Relaxed structures from a DFT study of C on Si's site next to Ge on Si's site in Si3N4 (P63/m)

They can include metastable forms, forms that only their symmetry keeps from distorting, and reference structures, such as a clean host or a free molecule. Many lattices were held, and may come from another functional. Learned potentials proposed many of the starting structures, and made any amorphous part.

A supercell with the defect (1 C, 1 Ge, 96 N and 70 Si atoms, charge -2), relaxed in r2SCAN:
168
Lattice="0 -13.173 0 11.4082 -6.5865 0 -3.8027 6.5865 11.6245" pbc="T T T"
N 8.606 -15.335 0.716
Si 10.015 -14.325 0.713
N 5.231 -12.952 0.729
N 1.377 -11.176 0.673
N 8.978 -11.193 0.73
Si -0.199 -10.503 0.702
Si 7.388 -10.496 0.725
N -0.012 -8.777 0.716
N 7.604 -8.777 0.731
N 4.816 -8.735 0.731
Si 1.586 -8.108 0.728
Si 9.198 -8.095 0.736
Si 6.226 -7.735 0.721
N 1.413 -6.385 0.733
N 8.996 -6.369 0.727
N 5.162 -4.601 0.72
Si 5.283 -14.674 0.755
Si 3.565 -3.888 0.755
N 3.687 -2.166 0.867
N 1.2 -2.142 0.962
C 2.456 -1.613 1.531
N 2.491 -13.397 2.112
Si 2.23 -11.715 2.077
N 10.39 -17.588 2.156
Si 7.791 -15.834 2.166
N 6.213 -15.137 2.176
N 9.988 -13.389 2.169
Si 5.176 -12.022 2.178
Si 9.807 -11.663 2.179
N 3.807 -10.971 2.169
N 6.582 -10.989 2.18
Si 4.009 -9.265 2.176
N 2.427 -8.553 2.18
N 10.032 -8.567 2.187
N 6.199 -6.789 2.176
Si 1.376 -5.445 2.193
Si 8.982 -5.421 2.174
Si 6.009 -5.064 2.17
N 2.794 -4.459 2.207
N -0.013 -4.415 2.203
N 7.599 -4.383 2.172
Si 0.22 -2.697 2.257
Si 2.429 -1.304 3.449
N 8.621 -15.36 3.614
Si 5.403 -14.703 3.649
Si 10.03 -14.352 3.61
N 5.243 -12.974 3.632
N 1.389 -11.26 3.568
N 8.969 -11.213 3.63
Si -0.18 -10.536 3.602
Si 7.388 -10.499 3.63
N 0.004 -8.809 3.616
N 4.816 -8.762 3.634
N 7.601 -8.781 3.635
Si 1.589 -8.12 3.634
Si 9.198 -8.11 3.637
Si 6.218 -7.743 3.63
N 1.393 -6.398 3.646
N 9.013 -6.383 3.625
N 5.191 -4.653 3.637
Si 3.613 -3.94 3.65
N 3.865 -2.254 3.733
N 0.965 -2.21 3.718
Si 2.215 -11.741 5.025
N 2.409 -0.273 5.021
Si 5.181 -12.029 5.078
N 3.796 -10.999 5.072
N 6.576 -10.991 5.083
Si 4.005 -9.284 5.083
N 2.429 -8.565 5.086
N -1.409 -6.811 5.051
N 6.196 -6.801 5.09
Si 1.376 -5.442 5.097
Si 8.997 -5.437 5.079
Si -1.601 -5.088 5.079
Si 6.025 -5.076 5.088
N -0.013 -4.41 5.114
N 2.792 -4.444 5.099
N 7.615 -4.4 5.079
Si 0.183 -2.686 5.138
Si 7.825 -2.681 5.074
N -1.404 -1.98 5.107
N 6.258 -1.964 5.099
N -1.001 2.154 5.062
N 8.641 -15.369 6.51
N 5.22 -12.971 6.537
N 1.383 -11.239 6.496
N 8.97 -11.206 6.52
Si -0.192 -10.519 6.516
Si 7.39 -10.5 6.533
N 0.009 -8.801 6.511
N 4.811 -8.769 6.538
Si 1.592 -8.114 6.541
Si -1.372 -7.753 6.509
Si 6.21 -7.745 6.544
N 1.417 -6.39 6.547
N 9.009 -6.379 6.539
N 5.188 -4.614 6.538
Si 3.597 -3.915 6.543
Si 5.399 -1.526 6.544
Si 2.425 -1.162 6.49
N 7.592 -8.781 6.552
Si 9.182 -8.104 6.552
N 1.014 -2.181 6.566
N 3.811 -2.206 6.562
N -1.378 -6.781 7.91
Si 5.177 -12.016 7.984
N 3.795 -10.978 7.985
N 6.569 -10.984 7.981
Si 4.002 -9.263 7.994
N 2.426 -8.559 7.995
N 6.175 -6.784 7.991
Si 1.385 -5.431 7.998
Si -1.592 -5.071 7.979
Si 6.019 -5.054 7.997
N 0.005 -4.385 7.997
N 2.794 -4.413 7.997
N 7.612 -4.387 7.991
Si 0.208 -2.67 8.012
Si 7.836 -2.667 7.975
N -1.38 -1.959 7.999
N 6.244 -1.964 7.997
N 2.406 -0.214 7.967
Si -2.414 1.162 7.993
Si 2.206 1.505 7.964
N -1.003 2.163 7.975
N -2.697 4.437 9.339
Si 7.392 -10.479 9.427
N 0.02 -8.779 9.411
N 7.579 -8.756 9.445
Si -1.329 -7.667 9.433
N 1.451 -6.374 9.443
N -2.429 -4.533 9.393
Si -2.225 -1.515 9.449
Si 2.431 -1.146 9.43
N -2.39 0.213 9.446
N 5.202 0.215 9.438
N 1.367 1.956 9.423
Si -0.21 2.697 9.434
N 4.785 -8.739 9.456
Si 1.586 -8.098 9.454
Si 6.197 -7.723 9.451
N 5.19 -4.596 9.451
Si 3.593 -3.908 9.454
N 3.811 -2.19 9.453
N 1.019 -2.149 9.451
Si 5.409 -1.511 9.454
N -1.348 -6.709 10.74
Si -1.585 -5.104 10.838
Si 5.175 -12.007 10.892
N 3.787 -10.967 10.893
N 6.575 -10.986 10.878
Si 3.966 -9.245 10.908
N 2.362 -8.576 10.933
N 6.184 -6.769 10.897
Si 1.343 -5.427 10.901
Si 6.039 -5.031 10.906
N 2.776 -4.406 10.9
N 7.634 -4.391 10.93
N 0.002 -4.348 10.891
Si 0.208 -2.655 10.902
N -1.377 -1.945 10.898
N 6.226 -1.921 10.916
N 2.396 -0.197 10.891
Si -2.41 1.16 10.906
Si 2.194 1.527 10.887
N -1.012 2.191 10.899
Ge -3.418 4.044 10.964
